Relaxed structures: R-3m BaNiF6(10-10) on I23 Bi12GeO20(100)

2 cells of BaNiF6(10-10) on 1 of Bi12GeO20(100), with [1-213] along [001]; the film is strained by +3.4% and −1.3% in the plane and −0.1% along its normal. The learned potential PET-MAD placed the film on the substrate, for up to three pairs of terminations. DFT then relaxed up to 6 Å on each side of the interface, with the rest of the substrate held and the rest of the film rigid, and the same atoms of each slab alone.

The interface (18 Ba, 48 Bi, 108 F, 4 Ge, 18 Ni and 80 O atoms), relaxed in r2SCAN+rVV10:
276
Lattice="10.1127 0 0 0 10.1127 0 0 0 53.76" pbc="T T F"
O 8.972 1.001 6.677
O 1.145 9.11 6.681
Ge 0.001 0 7.516
Bi 8.149 2.859 7.514
Bi 1.971 7.251 7.509
O 6.221 2.245 7.572
O 3.896 7.87 7.579
Bi 1.538 3.21 7.896
Bi 8.581 6.895 7.896
O 3.36 2.311 8.082
O 6.755 7.786 8.081
O 0.919 1.095 8.588
O 9.195 9.016 8.586
O 7.653 5.002 8.744
O 2.462 5.104 8.742
Bi 6.803 0.087 9.207
Bi 4.951 3.212 9.157
Bi 5.166 6.891 9.16
Bi 3.314 10.018 9.208
O 8.195 2.045 9.491
O 1.918 8.063 9.488
O 0.509 3.506 9.829
O 9.601 6.607 9.831
O 5.13 1.319 10.076
O 4.985 8.787 10.078
Bi 9.955 1.7 10.758
O 3.253 3.267 10.782
Bi 2.003 4.959 10.803
Bi 8.112 5.151 10.805
O 6.859 6.84 10.784
Bi 0.159 8.413 10.757
O 2.491 0.169 11.158
O 7.625 9.943 11.157
O 6.146 4.064 11.568
O 3.967 6.046 11.565
Bi 3.286 1.825 12.407
O 8.764 2.557 12.436
O 1.349 7.556 12.436
Bi 6.827 8.288 12.407
Ge 5.056 5.056 12.559
Bi 6.827 1.825 12.711
O 1.349 2.557 12.681
O 8.764 7.556 12.681
Bi 3.286 8.288 12.711
O 4.033 4.033 13.582
O 6.079 6.079 13.582
O 7.613 0.123 13.907
O 2.5 9.99 13.907
Bi 8.288 4.904 14.329
Bi 1.825 5.208 14.329
Bi 0.152 1.771 14.384
Bi 9.961 8.342 14.384
O 7.036 3.077 14.538
O 3.077 7.036 14.538
O 4.934 1.349 15.059
O 9.99 3.708 15.115
O 0.123 6.405 15.115
O 5.179 8.764 15.059
O 1.98 1.98 15.636
O 8.133 8.133 15.636
Bi 3.231 0.152 15.845
Bi 5.208 3.286 15.79
Bi 4.904 6.827 15.79
Bi 6.881 9.961 15.845
O 2.557 4.934 16.267
O 7.556 5.179 16.267
O 9.09 1.023 16.592
O 1.023 9.09 16.592
O 6.405 2.5 17.492
Bi 1.771 3.231 17.463
Bi 8.342 6.881 17.463
O 3.708 7.613 17.492
Ge 0 0 17.615
O 3.708 2.5 17.738
O 6.405 7.613 17.738
Bi 8.342 3.231 17.767
Bi 1.771 6.881 17.767
O 1.023 1.023 18.638
O 9.09 9.09 18.638
O 7.556 4.934 18.964
O 2.557 5.179 18.964
Bi 6.881 0.152 19.386
Bi 4.904 3.286 19.44
Bi 5.208 6.827 19.44
Bi 3.231 9.961 19.386
O 8.133 1.98 19.595
O 1.98 8.133 19.595
O 0.123 3.708 20.115
O 9.99 6.405 20.115
O 5.179 1.349 20.172
O 4.934 8.764 20.172
O 3.077 3.077 20.692
O 7.036 7.036 20.692
Bi 9.961 1.771 20.846
Bi 0.152 8.342 20.846
Bi 1.825 4.904 20.901
Bi 8.288 5.208 20.901
O 2.446 0.149 21.287
O 7.559 9.995 21.365
O 6.053 3.902 21.597
O 4.204 6.144 21.565
Bi 6.763 8.189 22.5
Bi 3.137 1.808 22.555
O 8.697 2.547 22.562
O 1.203 2.634 22.64
Ge 5.189 5.099 22.566
O 1.328 7.553 22.639
O 8.794 7.667 22.781
Bi 6.725 1.861 22.861
Bi 3.207 8.448 22.895
O 6.42 6.031 23.418
O 3.923 4.363 23.575
O 2.297 0 23.896
Bi 9.993 2.249 24.334
O 7.87 0.83 24.444
O 6.349 3.408 24.484
Bi 1.486 5.607 24.473
Bi 9.624 8.514 24.547
O 9.653 4.228 24.676
O 3.119 7.269 24.755
O 5.055 9.931 24.78
O 2.758 2.429 24.987
Bi 7.555 5.154 25.295
O 7.609 8.234 25.267
Bi 4.394 3.637 25.508
O 0.11 6.782 25.531
Bi 3.241 0.455 25.872
Bi 6.756 10.046 25.999
O 5.452 5.286 26.19
O 2.795 5.053 26.281
O 4.809 1.997 26.639
Bi 3.974 6.838 26.646
F 7.494 3.336 26.855
F 2.043 8.382 27.236
F 7.936 5.664 27.748
F 4.609 9.277 27.667
F 9.66 3.913 27.965
F 2.559 0.61 28.37
Ni 7.979 3.962 28.506
Ni 2.778 9.008 28.813
Ba 0.228 6.423 28.929
F 6.25 4.058 29.019
F 8.01 2.23 29.133
Ba 5.257 1.459 29.177
F 3.091 7.223 29.151
F 1.262 2.55 29.505
F 6.23 7.466 29.457
F 0.979 8.928 29.506
F 8.669 8.117 29.949
F 7 9.862 30.017
F 3.676 3.254 30.087
F 8.534 4.669 30.068
F 1.921 4.917 30.175
F 3.613 9.565 30.28
Ni 7.099 8.243 30.802
Ba 9.702 0.698 30.909
Ni 2.055 3.276 30.889
Ba 4.636 5.77 31.018
F 2.247 1.625 31.56
F 7.257 6.625 31.557
F 0.369 6.655 31.589
F 5.527 8.396 31.647
F 5.429 1.552 31.651
F 0.442 3.347 31.655
F 6.163 3.96 32.241
F 2.79 7.271 32.246
F 7.947 9.032 32.164
F 7.853 2.193 32.255
F 2.853 4.025 32.304
F 1.097 9.045 32.296
Ni 6.243 2.344 33.019
Ba 8.773 4.864 33.007
Ni 1.178 7.407 33.003
Ba 3.699 9.898 33.044
F 6.312 0.729 33.736
F 9.697 0.766 33.667
F 4.629 2.501 33.717
F 1.256 5.785 33.736
F 4.641 5.822 33.667
F 9.686 7.558 33.717
F 1.968 1.352 34.383
F 0.279 3.123 34.369
F 7.007 3.085 34.437
F 7.024 6.408 34.383
F 1.951 8.141 34.437
F 5.335 8.179 34.369
Ni 0.349 1.504 35.096
Ba 2.874 4.029 35.096
Ni 5.405 6.56 35.096
Ba 7.93 9.085 35.096
F 8.843 1.659 35.807
F 5.47 4.943 35.826
F 8.855 4.979 35.757
F 3.787 6.715 35.807
F 0.413 9.999 35.826
F 3.798 10.036 35.757
F 6.182 0.509 36.473
F 1.108 2.242 36.526
F 4.492 2.28 36.459
F 1.125 5.566 36.473
F 6.165 7.299 36.526
F 9.549 7.336 36.459
Ni 4.562 0.661 37.186
Ba 7.088 3.186 37.186
Ni 9.619 5.718 37.186
Ba 2.031 8.242 37.186
F 2.956 4.137 37.847
F 8.012 9.193 37.847
F 2.944 0.816 37.897
F 9.683 4.1 37.916
F 8 5.872 37.897
F 4.627 9.156 37.916
F 8.706 1.437 38.549
F 3.649 6.494 38.549
F 5.322 1.4 38.616
F 5.339 4.723 38.563
F 0.266 6.456 38.616
F 0.283 9.779 38.563
Ba 1.188 2.343 39.276
Ni 3.72 4.875 39.276
Ba 6.245 7.4 39.276
Ni 8.776 9.931 39.276
F 7.169 3.294 39.937
F 2.113 8.35 39.937
F 3.784 3.257 40.006
F 2.101 5.03 39.987
F 8.841 8.314 40.006
F 7.157 10.086 39.987
F 2.807 0.595 40.639
F 7.863 5.651 40.639
F 9.536 0.557 40.706
F 9.553 3.88 40.653
F 4.479 5.613 40.706
F 4.496 8.937 40.653
Ba 5.415 1.518 41.367
Ni 7.935 4.032 41.365
Ba 0.358 6.574 41.367
Ni 2.878 9.088 41.365
F 1.221 2.32 42.121
F 8.021 2.41 42.098
F 6.311 4.168 42.085
F 6.277 7.376 42.121
F 2.964 7.467 42.098
F 1.255 9.224 42.085
F 1.868 4.725 42.724
F 6.924 9.782 42.724
F 3.616 2.979 42.798
F 8.71 4.8 42.776
F 8.672 8.035 42.798
F 3.653 9.857 42.776
Ba 9.539 0.583 43.478
Ni 1.998 3.141 43.515
Ba 4.483 5.639 43.478
Ni 7.054 8.198 43.515
F 5.659 1.691 44.159
F 0.603 6.747 44.159
F 2.098 1.559 44.328
F 0.389 3.275 44.265
F 7.155 6.615 44.328
F 5.445 8.331 44.265
F 2.753 3.951 44.882
F 6.243 4.098 44.926
F 7.809 9.008 44.882
F 1.186 9.155 44.926
F 8.04 2.306 44.985
F 2.983 7.362 44.985
Ba 8.923 5.017 45.443
Ba 3.866 10.073 45.443
Ni 6.363 2.447 45.646
Ni 1.307 7.503 45.646
F 4.726 2.55 46.285
F 9.783 7.606 46.285
F 6.432 0.834 46.351
F 1.376 5.891 46.351
F 7.092 3.221 47.053
F 2.036 8.277 47.053

The strained slab of R-3m BaNiF6(10-10) alone (18 Ba, 108 F and 18 Ni atoms), relaxed in r2SCAN+rVV10:
144
Lattice="10.1127 0 0 0 10.1127 0 0 0 33.6" pbc="T T F"
F 6.731 3.469 7.005
F 1.674 8.526 7.006
F 2.334 0.823 7.646
F 7.391 5.88 7.646
F 9.094 4.173 7.779
F 4.037 9.229 7.778
Ni 7.448 4.287 8.393
Ni 2.392 9.343 8.393
Ba 4.891 1.722 8.544
Ba 9.947 6.778 8.544
F 5.763 4.429 9.035
F 0.707 9.485 9.036
F 0.96 2.744 9.138
F 6.016 7.8 9.139
F 7.543 2.652 9.157
F 2.487 7.708 9.157
F 6.645 0.1 9.648
F 1.589 5.156 9.648
F 3.313 3.444 9.757
F 8.369 8.501 9.756
F 3.087 0.036 9.858
F 8.143 5.093 9.858
Ba 9.313 1.081 10.51
Ni 1.696 3.586 10.487
Ba 4.257 6.137 10.51
Ni 6.752 8.643 10.487
F 5.11 1.929 11.209
F 0.074 3.751 11.191
F 0.053 6.985 11.208
F 5.131 8.807 11.191
F 1.818 2.022 11.312
F 6.874 7.079 11.313
F 7.495 2.557 11.927
F 5.785 4.315 11.899
F 2.459 4.437 11.868
F 2.439 7.613 11.927
F 0.729 9.371 11.899
F 7.516 9.494 11.867
Ba 3.336 0.155 12.601
Ni 5.871 2.695 12.626
Ba 8.392 5.212 12.601
Ni 0.814 7.752 12.626
F 5.936 1.077 13.35
F 9.321 1.114 13.28
F 4.253 2.849 13.33
F 0.88 6.134 13.35
F 4.265 6.17 13.28
F 9.309 7.906 13.33
F 1.592 1.7 13.997
F 6.631 3.433 14.05
F 10.015 3.471 13.983
F 6.648 6.756 13.997
F 1.575 8.489 14.05
F 4.958 8.527 13.983
Ni 10.085 1.852 14.709
Ba 2.497 4.377 14.71
Ni 5.029 6.909 14.709
Ba 7.554 9.433 14.71
F 0.037 0.234 15.44
F 3.422 0.271 15.37
F 8.466 2.007 15.42
F 5.093 5.291 15.44
F 8.478 5.328 15.37
F 3.41 7.063 15.42
F 5.805 0.857 16.087
F 0.732 2.591 16.14
F 4.116 2.628 16.073
F 0.749 5.914 16.087
F 5.788 7.647 16.14
F 9.172 7.684 16.073
Ni 4.186 1.01 16.799
Ba 6.711 3.534 16.799
Ni 9.242 6.066 16.799
Ba 1.655 8.591 16.799
F 2.567 1.164 17.51
F 9.307 4.448 17.529
F 2.579 4.485 17.46
F 7.624 6.22 17.51
F 4.25 9.505 17.529
F 7.636 9.541 17.46
F 10.019 0.015 18.176
F 4.945 1.748 18.23
F 8.329 1.785 18.162
F 4.963 5.071 18.176
F 3.273 6.842 18.162
F 10.002 6.804 18.23
Ni 8.399 0.167 18.889
Ba 0.812 2.691 18.889
Ni 3.343 5.223 18.889
Ba 5.868 7.748 18.889
F 6.781 0.321 19.6
F 3.408 3.605 19.619
F 6.793 3.642 19.55
F 1.724 5.378 19.6
F 1.736 8.698 19.55
F 8.464 8.662 19.619
F 2.43 0.943 20.252
F 9.159 0.905 20.32
F 9.176 4.228 20.266
F 4.103 5.961 20.32
F 7.487 5.999 20.252
F 4.12 9.285 20.266
Ba 5.038 1.866 20.98
Ni 7.558 4.38 20.979
Ba 10.095 6.922 20.98
Ni 2.502 9.437 20.979
F 0.844 2.668 21.735
F 7.644 2.759 21.712
F 5.935 4.516 21.698
F 5.901 7.724 21.735
F 2.588 7.815 21.712
F 0.879 9.572 21.698
F 6.547 0.017 22.337
F 1.491 5.073 22.337
F 3.277 0.092 22.39
F 3.239 3.327 22.412
F 8.333 5.148 22.39
F 8.296 8.383 22.412
Ba 9.163 0.931 23.092
Ni 1.621 3.49 23.129
Ba 4.106 5.987 23.092
Ni 6.677 8.546 23.129
F 5.283 2.039 23.772
F 0.226 7.095 23.772
F 1.722 1.907 23.941
F 0.012 3.623 23.878
F 6.778 6.963 23.941
F 5.069 8.68 23.878
F 2.376 4.299 24.495
F 5.866 4.447 24.539
F 7.433 9.356 24.495
F 0.81 9.503 24.539
F 7.663 2.654 24.598
F 2.607 7.71 24.598
Ba 3.49 0.308 25.056
Ba 8.546 5.365 25.056
Ni 5.987 2.795 25.259
Ni 0.93 7.852 25.259
F 4.35 2.898 25.899
F 9.406 7.954 25.899
F 6.055 1.182 25.964
F 0.999 6.239 25.964
F 6.716 3.569 26.667
F 1.659 8.626 26.667

The interface (18 Ba, 48 Bi, 108 F, 4 Ge, 18 Ni and 80 O atoms), relaxed in r2SCAN+rVV10:
276
Lattice="10.1127 0 0 0 10.1127 0 0 0 53.76" pbc="T T F"
O 3.459 5.045 6.845
O 6.66 5.066 6.848
Bi 6.849 0.262 7.347
Bi 5 3.392 7.302
Bi 5.116 6.715 7.302
Bi 3.261 9.844 7.35
O 7.903 2.098 7.671
O 2.202 8.006 7.666
O 0.222 3.726 7.802
O 9.889 6.387 7.802
O 5.136 1.267 7.992
O 4.972 8.838 7.998
Bi 1.959 4.95 8.348
Bi 8.158 5.164 8.354
O 3.146 3.088 8.55
Bi 9.818 1.906 8.614
O 6.968 7.024 8.554
Bi 0.289 8.207 8.615
O 2.481 0.173 9.216
O 7.629 9.938 9.215
O 5.867 3.922 9.314
O 4.243 6.187 9.312
Bi 3.268 1.909 10.348
Bi 6.843 8.205 10.348
O 8.792 2.553 10.388
Ge 5.055 5.056 10.411
O 1.318 7.559 10.386
O 1.328 2.568 10.634
O 8.782 7.541 10.638
Bi 6.854 1.759 10.651
Bi 3.256 8.353 10.651
O 3.977 4.139 11.441
O 6.13 5.974 11.444
O 7.649 0.158 11.875
O 2.467 9.956 11.872
Bi 0.152 1.771 12.312
Bi 8.288 4.904 12.258
Bi 1.825 5.208 12.258
Bi 9.961 8.342 12.312
O 7.036 3.077 12.467
O 3.077 7.036 12.467
O 4.934 1.349 12.987
O 9.99 3.708 13.044
O 0.123 6.405 13.044
O 5.179 8.764 12.987
O 1.98 1.98 13.564
O 8.133 8.133 13.564
Bi 5.208 3.286 13.718
Bi 4.904 6.827 13.718
Bi 3.231 0.152 13.773
Bi 6.881 9.961 13.773
O 2.557 4.934 14.195
O 7.556 5.179 14.195
O 9.09 1.023 14.521
O 1.023 9.09 14.521
O 6.405 2.5 15.421
Bi 1.771 3.231 15.391
Bi 8.342 6.881 15.391
O 3.708 7.613 15.421
Ge 0 0 15.543
O 3.708 2.5 15.666
Bi 8.342 3.231 15.696
Bi 1.771 6.881 15.696
O 6.405 7.613 15.666
O 1.023 1.023 16.567
O 9.09 9.09 16.567
O 7.556 4.934 16.892
O 2.557 5.179 16.892
Bi 6.881 0.152 17.314
Bi 3.231 9.961 17.314
Bi 4.904 3.286 17.369
Bi 5.208 6.827 17.368
O 8.133 1.98 17.523
O 1.98 8.133 17.523
O 0.123 3.708 18.043
O 9.99 6.405 18.043
O 5.179 1.349 18.1
O 4.934 8.764 18.1
O 3.077 3.077 18.62
O 7.036 7.036 18.62
Bi 9.961 1.771 18.775
Bi 1.825 4.904 18.829
Bi 8.288 5.208 18.829
Bi 0.152 8.342 18.775
O 2.5 0.123 19.251
O 7.613 9.99 19.251
O 6.079 4.033 19.577
O 4.033 6.079 19.577
Bi 3.286 1.825 20.448
Bi 6.827 8.288 20.448
O 8.764 2.557 20.477
O 1.349 7.556 20.477
Ge 5.056 5.056 20.6
O 1.349 2.557 20.723
O 8.764 7.556 20.723
Bi 6.827 1.825 20.752
Bi 3.286 8.288 20.752
O 3.965 4.054 21.585
O 6.14 6.061 21.591
O 7.619 0.197 22.028
O 2.509 9.928 22.022
O 6.859 3.301 22.346
Bi 0.14 1.737 22.402
Bi 8.142 4.967 22.383
Bi 1.958 5.168 22.38
O 3.26 6.819 22.351
Bi 9.964 8.411 22.384
O 4.97 1.342 23.07
O 5.165 8.786 23.052
O 9.624 3.53 23.325
O 0.484 6.617 23.301
O 1.9 2.036 23.725
O 8.222 8.096 23.706
Bi 5.147 3.246 23.932
Bi 3.291 0.061 23.965
Bi 4.965 6.898 23.951
Bi 6.803 10.052 23.963
O 2.45 5.027 24.428
O 7.62 5.116 24.425
O 9.129 1.069 24.514
O 1.017 9.131 24.456
O 3.378 7.868 24.93
O 6.727 2.325 24.966
Bi 1.585 6.964 25.32
Bi 8.53 3.169 25.353
Ge 0.025 0.022 25.524
O 3.915 2.461 25.637
Bi 1.955 2.963 25.647
Bi 8.156 7.138 25.619
O 6.224 7.768 25.59
O 9.167 9.009 26.441
O 1.038 1.035 26.514
F 8.091 1.408 27.181
F 3.002 5.998 27.195
F 2.229 8.474 27.522
F 7.422 3.835 27.644
F 0.718 6.663 28.126
F 5.789 2.068 28.151
Ni 7.47 2.288 28.603
Ni 2.381 7.045 28.579
Ba 4.964 4.654 28.812
Ba 10.069 9.798 28.831
F 4.094 7.385 29.005
F 9.197 2.541 29.055
F 3.64 0.576 29.303
F 8.709 5.664 29.306
F 7.48 0.733 29.47
F 2.459 5.555 29.553
F 3.168 3.045 29.744
F 8.162 8.134 29.714
F 6.897 3.186 30.047
F 6.427 6.458 30.024
F 1.794 8.038 29.952
F 1.385 1.455 30.083
Ni 3.06 1.522 30.67
Ni 8.09 6.611 30.654
Ba 5.541 9.131 30.7
Ba 0.475 4.099 30.791
F 4.75 1.66 31.243
F 9.766 6.801 31.245
F 4.692 4.9 31.409
F 9.745 9.962 31.422
F 8.006 5.097 31.585
F 2.93 10.097 31.556
F 7.414 7.535 32.026
F 7.348 0.504 32.137
F 9.061 2.265 32.066
F 2.429 2.449 32.062
F 4.012 7.324 32.059
F 2.287 5.571 32.158
Ni 8.984 0.647 32.824
Ba 6.462 3.161 32.837
Ni 3.931 5.706 32.821
Ba 1.41 8.217 32.839
F 0.495 0.808 33.528
F 0.483 4.129 33.478
F 3.868 4.093 33.547
F 5.551 5.865 33.528
F 8.924 9.149 33.547
F 5.539 9.185 33.478
F 4.845 1.43 34.18
F 8.229 1.392 34.247
F 8.212 4.715 34.194
F 3.173 6.448 34.247
F 9.902 6.486 34.18
F 3.156 9.772 34.194
Ba 2.25 2.336 34.907
Ni 9.831 4.867 34.907
Ba 7.306 7.392 34.907
Ni 4.775 9.924 34.907
F 9.767 3.25 35.637
F 6.382 3.287 35.568
F 1.337 5.022 35.617
F 1.325 8.343 35.568
F 4.71 8.306 35.637
F 6.394 10.078 35.617
F 4.015 0.549 36.337
F 0.632 0.587 36.27
F 3.998 3.873 36.284
F 5.688 5.643 36.27
F 9.072 5.606 36.337
F 9.055 8.929 36.284
Ba 8.149 1.493 36.997
Ni 5.618 4.025 36.996
Ba 3.092 6.549 36.997
Ni 0.561 9.081 36.996
F 2.168 2.444 37.657
F 5.553 2.407 37.727
F 7.236 4.179 37.707
F 0.497 7.463 37.727
F 7.224 7.5 37.657
F 2.18 9.236 37.707
F 9.897 3.03 38.374
F 1.474 4.801 38.36
F 4.858 4.763 38.427
F 4.841 8.086 38.374
F 9.915 9.819 38.427
F 6.531 9.857 38.36
Ba 3.935 0.65 39.087
Ni 1.404 3.182 39.086
Ba 8.992 5.707 39.087
Ni 6.46 8.238 39.086
F 8.067 1.601 39.747
F 3.011 6.657 39.747
F 1.339 1.564 39.817
F 3.023 3.337 39.797
F 6.396 6.621 39.817
F 8.079 8.393 39.797
F 7.373 3.958 40.45
F 2.317 9.014 40.45
F 5.684 2.187 40.463
F 0.645 3.92 40.517
F 0.627 7.244 40.463
F 5.701 8.977 40.517
Ni 7.302 2.339 41.176
Ba 4.765 4.881 41.178
Ni 2.245 7.396 41.176
Ba 9.822 9.937 41.178
F 3.903 0.627 41.932
F 7.216 0.717 41.909
F 8.925 2.475 41.896
F 8.959 5.683 41.932
F 2.159 5.774 41.909
F 3.869 7.531 41.896
F 3.256 3.032 42.535
F 8.312 8.089 42.535
F 1.508 1.286 42.609
F 6.527 3.107 42.587
F 6.564 6.342 42.609
F 1.47 8.164 42.587
Ni 3.126 1.448 43.326
Ba 0.641 3.946 43.289
Ni 8.182 6.505 43.326
Ba 5.697 9.002 43.289
F 4.521 5.054 43.97
F 9.577 10.11 43.97
F 4.735 1.582 44.076
F 8.082 4.922 44.139
F 9.791 6.638 44.076
F 3.025 9.978 44.139
F 2.371 2.258 44.693
F 8.994 2.405 44.737
F 7.427 7.314 44.693
F 3.937 7.462 44.737
F 7.197 0.613 44.795
F 2.14 5.669 44.795
Ba 6.314 3.324 45.253
Ba 1.257 8.38 45.253
Ni 8.873 0.754 45.457
Ni 3.817 5.81 45.457
F 0.398 0.857 46.096
F 5.454 5.913 46.096
F 3.748 4.197 46.161
F 8.804 9.254 46.161
F 8.144 1.528 46.864
F 3.088 6.584 46.864
